Relaxed structures from a DFT study of SiHMe3 adsorbed on bare rutile SnO2(110)

They can include metastable forms and reference structures, such as a clean host or a free molecule. Learned potentials proposed many of the starting structures, and made any amorphous part.

A slab (C3H10O96SiSn48), relaxed in r2SCAN+rVV10 with the first 72 atoms held:
158
Lattice="11.7086 0 0 4.0184 10.9974 0 0 0 34" pbc="T T F"
O 7.163 0.916 5
O 9.784 2.749 5
O 12.405 4.582 5
O 3.318 6.415 5
O 5.939 8.248 5
O 8.56 10.081 5
Sn 5.852 0 6.164
Sn 8.473 1.833 6.164
Sn 11.095 3.666 6.164
Sn 13.716 5.498 6.164
Sn 4.628 7.331 6.164
Sn 7.25 9.164 6.164
O 9.682 0.104 6.285
O 4.644 1.728 6.286
O 12.303 1.937 6.285
O 7.265 3.561 6.286
O 3.216 3.77 6.285
O 9.886 5.394 6.286
O 5.837 5.603 6.285
O 12.507 7.226 6.286
O 8.458 7.436 6.285
O 3.42 9.059 6.286
O 11.079 9.269 6.285
O 6.041 10.892 6.286
Sn 11.706 0 6.57
Sn 2.619 1.833 6.57
Sn 5.24 3.666 6.57
Sn 7.861 5.498 6.57
Sn 10.482 7.331 6.57
Sn 13.104 9.164 6.57
O 7.163 0.916 7.616
O 9.784 2.749 7.616
O 12.405 4.582 7.616
O 3.318 6.415 7.616
O 5.939 8.248 7.616
O 8.56 10.08 7.616
O 11.706 0 8.556
O 2.619 1.833 8.556
O 5.24 3.666 8.556
O 7.861 5.499 8.556
O 10.482 7.332 8.556
O 13.103 9.165 8.556
Sn 7.163 0.916 9.634
Sn 9.784 2.749 9.634
Sn 12.405 4.582 9.634
Sn 3.317 6.415 9.634
Sn 5.939 8.248 9.634
Sn 8.56 10.081 9.634
O 9.226 0.756 9.745
O 5.099 1.077 9.744
O 11.848 2.589 9.745
O 7.72 2.91 9.744
O 2.76 4.421 9.745
O 10.341 4.743 9.744
O 5.381 6.254 9.745
O 12.962 6.576 9.744
O 8.002 8.087 9.745
O 3.875 8.409 9.744
O 10.623 9.92 9.745
O 6.496 10.242 9.744
Sn 1.308 0.916 9.898
Sn 3.929 2.749 9.898
Sn 6.551 4.582 9.898
Sn 9.172 6.415 9.898
Sn 11.793 8.248 9.898
Sn 14.414 10.081 9.898
O 11.706 0 11.166
O 2.619 1.833 11.166
O 5.24 3.666 11.166
O 7.861 5.498 11.166
O 10.482 7.331 11.166
O 13.104 9.164 11.166
O 7.173 0.925 11.72
O 9.786 2.752 11.732
O 12.392 4.575 11.722
O 3.316 6.415 11.715
O 5.938 8.249 11.717
O 8.559 10.081 11.715
Sn 5.855 0.003 12.972
Sn 8.481 1.839 13.011
Sn 11.087 3.662 13.023
Sn 13.711 5.496 12.977
Sn 4.626 7.332 12.982
Sn 7.249 9.166 12.983
O 9.644 0.158 13.148
O 4.684 1.673 13.134
O 7.301 3.508 13.149
O 3.176 3.826 13.138
O 5.795 5.661 13.136
O 12.545 7.173 13.139
O 8.417 7.495 13.137
O 3.458 9.002 13.137
O 11.04 9.327 13.133
O 6.081 10.836 13.138
Sn 2.621 1.833 13.246
O 12.266 1.99 13.153
Sn 5.238 3.666 13.248
O 9.922 5.343 13.154
Sn 7.859 5.5 13.246
Sn 10.482 7.335 13.245
Sn 13.103 9.164 13.248
Sn 15.724 10.996 13.246
O 7.15 0.908 14.321
O 12.42 4.594 14.325
O 3.319 6.417 14.322
O 5.939 8.249 14.328
O 8.561 10.082 14.324
O 9.776 2.745 14.373
O 2.645 1.815 15.264
O 5.228 3.672 15.268
O 7.836 5.524 15.262
O 10.473 7.366 15.264
O 13.103 9.155 15.268
O 4.029 10.969 15.263
Sn 7.154 0.912 16.299
Sn 12.411 4.589 16.312
Sn 3.321 6.42 16.303
Sn 5.939 8.25 16.308
Sn 8.557 10.081 16.305
Sn 9.782 2.751 16.4
O 11.835 2.647 16.511
O 10.389 4.714 16.507
O 9.166 0.789 16.568
O 5.129 1.018 16.613
O 7.727 2.845 16.566
O 2.73 4.485 16.595
O 5.346 6.314 16.612
O 13.01 6.529 16.593
O 7.963 8.144 16.613
O 3.916 8.358 16.611
O 10.577 9.972 16.614
O 6.534 10.188 16.612
Sn 1.307 0.925 16.683
Sn 3.928 2.754 16.719
Sn 6.549 4.576 16.706
Sn 9.177 6.414 16.682
Sn 11.795 8.248 16.719
Sn 14.406 10.085 16.707
O 11.691 0.036 17.87
O 2.587 1.862 17.883
O 5.238 3.671 17.891
O 7.888 5.475 17.869
O 10.497 7.294 17.883
O 13.106 9.163 17.891
H 9.817 2.783 18.399
H 12.691 3.673 18.835
H 11.631 5.184 18.836
C 11.93 4.267 19.359
Si 10.438 3.22 19.771
H 11.566 1.043 19.971
H 8.78 5.028 19.975
H 12.406 4.6 20.287
C 10.881 1.624 20.59
C 9.089 4.182 20.591
H 9.994 1.013 20.77
H 8.211 3.558 20.768
H 11.352 1.83 21.556
H 9.444 4.549 21.559

A slab (C3H10O96SiSn48), relaxed in r2SCAN+rVV10 with the first 72 atoms held:
158
Lattice="11.7086 0 0 4.0184 10.9974 0 0 0 34" pbc="T T F"
O 7.163 0.916 5
O 9.784 2.749 5
O 12.405 4.582 5
O 3.318 6.415 5
O 5.939 8.248 5
O 8.56 10.081 5
Sn 5.852 0 6.164
Sn 8.473 1.833 6.164
Sn 11.095 3.666 6.164
Sn 13.716 5.498 6.164
Sn 4.628 7.331 6.164
Sn 7.25 9.164 6.164
O 9.682 0.104 6.285
O 4.644 1.728 6.286
O 12.303 1.937 6.285
O 7.265 3.561 6.286
O 3.216 3.77 6.285
O 9.886 5.394 6.286
O 5.837 5.603 6.285
O 12.507 7.226 6.286
O 8.458 7.436 6.285
O 3.42 9.059 6.286
O 11.079 9.269 6.285
O 6.041 10.892 6.286
Sn 11.706 0 6.57
Sn 2.619 1.833 6.57
Sn 5.24 3.666 6.57
Sn 7.861 5.498 6.57
Sn 10.482 7.331 6.57
Sn 13.104 9.164 6.57
O 7.163 0.916 7.616
O 9.784 2.749 7.616
O 12.405 4.582 7.616
O 3.318 6.415 7.616
O 5.939 8.248 7.616
O 8.56 10.08 7.616
O 11.706 0 8.556
O 2.619 1.833 8.556
O 5.24 3.666 8.556
O 7.861 5.499 8.556
O 10.482 7.332 8.556
O 13.103 9.165 8.556
Sn 7.163 0.916 9.634
Sn 9.784 2.749 9.634
Sn 12.405 4.582 9.634
Sn 3.317 6.415 9.634
Sn 5.939 8.248 9.634
Sn 8.56 10.081 9.634
O 9.226 0.756 9.745
O 5.099 1.077 9.744
O 11.848 2.589 9.745
O 7.72 2.91 9.744
O 2.76 4.421 9.745
O 10.341 4.743 9.744
O 5.381 6.254 9.745
O 12.962 6.576 9.744
O 8.002 8.087 9.745
O 3.875 8.409 9.744
O 10.623 9.92 9.745
O 6.496 10.242 9.744
Sn 1.308 0.916 9.898
Sn 3.929 2.749 9.898
Sn 6.551 4.582 9.898
Sn 9.172 6.415 9.898
Sn 11.793 8.248 9.898
Sn 14.414 10.081 9.898
O 11.706 0 11.166
O 2.619 1.833 11.166
O 5.24 3.666 11.166
O 7.861 5.498 11.166
O 10.482 7.331 11.166
O 13.104 9.164 11.166
O 7.163 0.916 11.732
O 9.801 2.728 11.731
O 12.421 4.561 11.732
O 3.317 6.415 11.734
O 5.922 8.27 11.732
O 8.543 10.103 11.731
Sn 8.467 1.835 12.999
Sn 11.095 3.666 12.996
Sn 13.717 5.507 13.004
Sn 4.626 7.323 13.004
Sn 7.249 9.165 12.995
Sn 9.877 10.995 12.999
O 9.635 0.155 13.168
O 4.69 1.677 13.168
Sn 2.641 1.848 13.204
O 7.306 3.509 13.165
O 3.185 3.831 13.172
O 9.927 5.336 13.163
O 5.802 5.659 13.168
O 12.541 7.171 13.168
O 8.417 7.494 13.162
O 3.451 8.999 13.171
O 11.038 9.321 13.165
Sn 15.703 10.982 13.204
O 12.275 1.977 13.252
Sn 5.251 3.672 13.253
Sn 7.866 5.502 13.261
Sn 10.478 7.328 13.261
Sn 13.092 9.157 13.253
O 6.069 10.853 13.252
O 9.777 2.749 14.344
O 12.406 4.589 14.343
O 5.938 8.241 14.34
O 8.567 10.081 14.343
O 7.163 0.916 14.371
O 3.317 6.415 14.379
O 2.72 1.9 15.282
O 5.259 3.667 15.297
O 7.875 5.503 15.301
O 10.471 7.325 15.301
O 13.085 9.162 15.298
O 15.622 10.931 15.281
Sn 1.308 0.916 16.313
Sn 9.774 2.764 16.327
Sn 12.395 4.599 16.323
Sn 5.95 8.231 16.32
Sn 8.57 10.065 16.326
Sn 7.163 0.916 16.366
Sn 3.319 6.415 16.383
O 11.836 2.61 16.491
O 6.508 10.22 16.488
O 7.752 2.85 16.645
O 5.338 6.303 16.621
O 13.008 6.526 16.631
O 10.592 9.979 16.643
O 9.241 0.811 16.715
O 5.085 1.021 16.715
Sn 3.982 2.784 16.717
O 2.703 4.426 16.701
O 10.394 4.67 16.708
O 7.95 8.159 16.706
O 3.933 8.404 16.691
Sn 14.363 10.045 16.719
Sn 6.564 4.591 16.752
Sn 9.172 6.415 16.768
Sn 11.779 8.239 16.751
O 5.223 3.674 17.947
O 7.854 5.502 17.937
O 10.488 7.33 17.936
O 13.121 9.153 17.947
O 0.249 0.173 17.964
O 2.364 1.651 17.967
H 3.811 5.621 19.003
H 2.77 7.13 19.007
Si 1.308 0.908 19.064
H 6.708 9.898 19.443
H 11.63 2.907 19.464
C 3.531 6.539 19.525
H 4.424 7.146 19.667
C 12.137 2.169 20.09
C 6.208 10.634 20.076
H 3.119 6.257 20.493
H 2.948 0.099 20.713
H 11.385 1.699 20.728
H 1.129 2.703 20.736
H 5.509 10.099 20.724
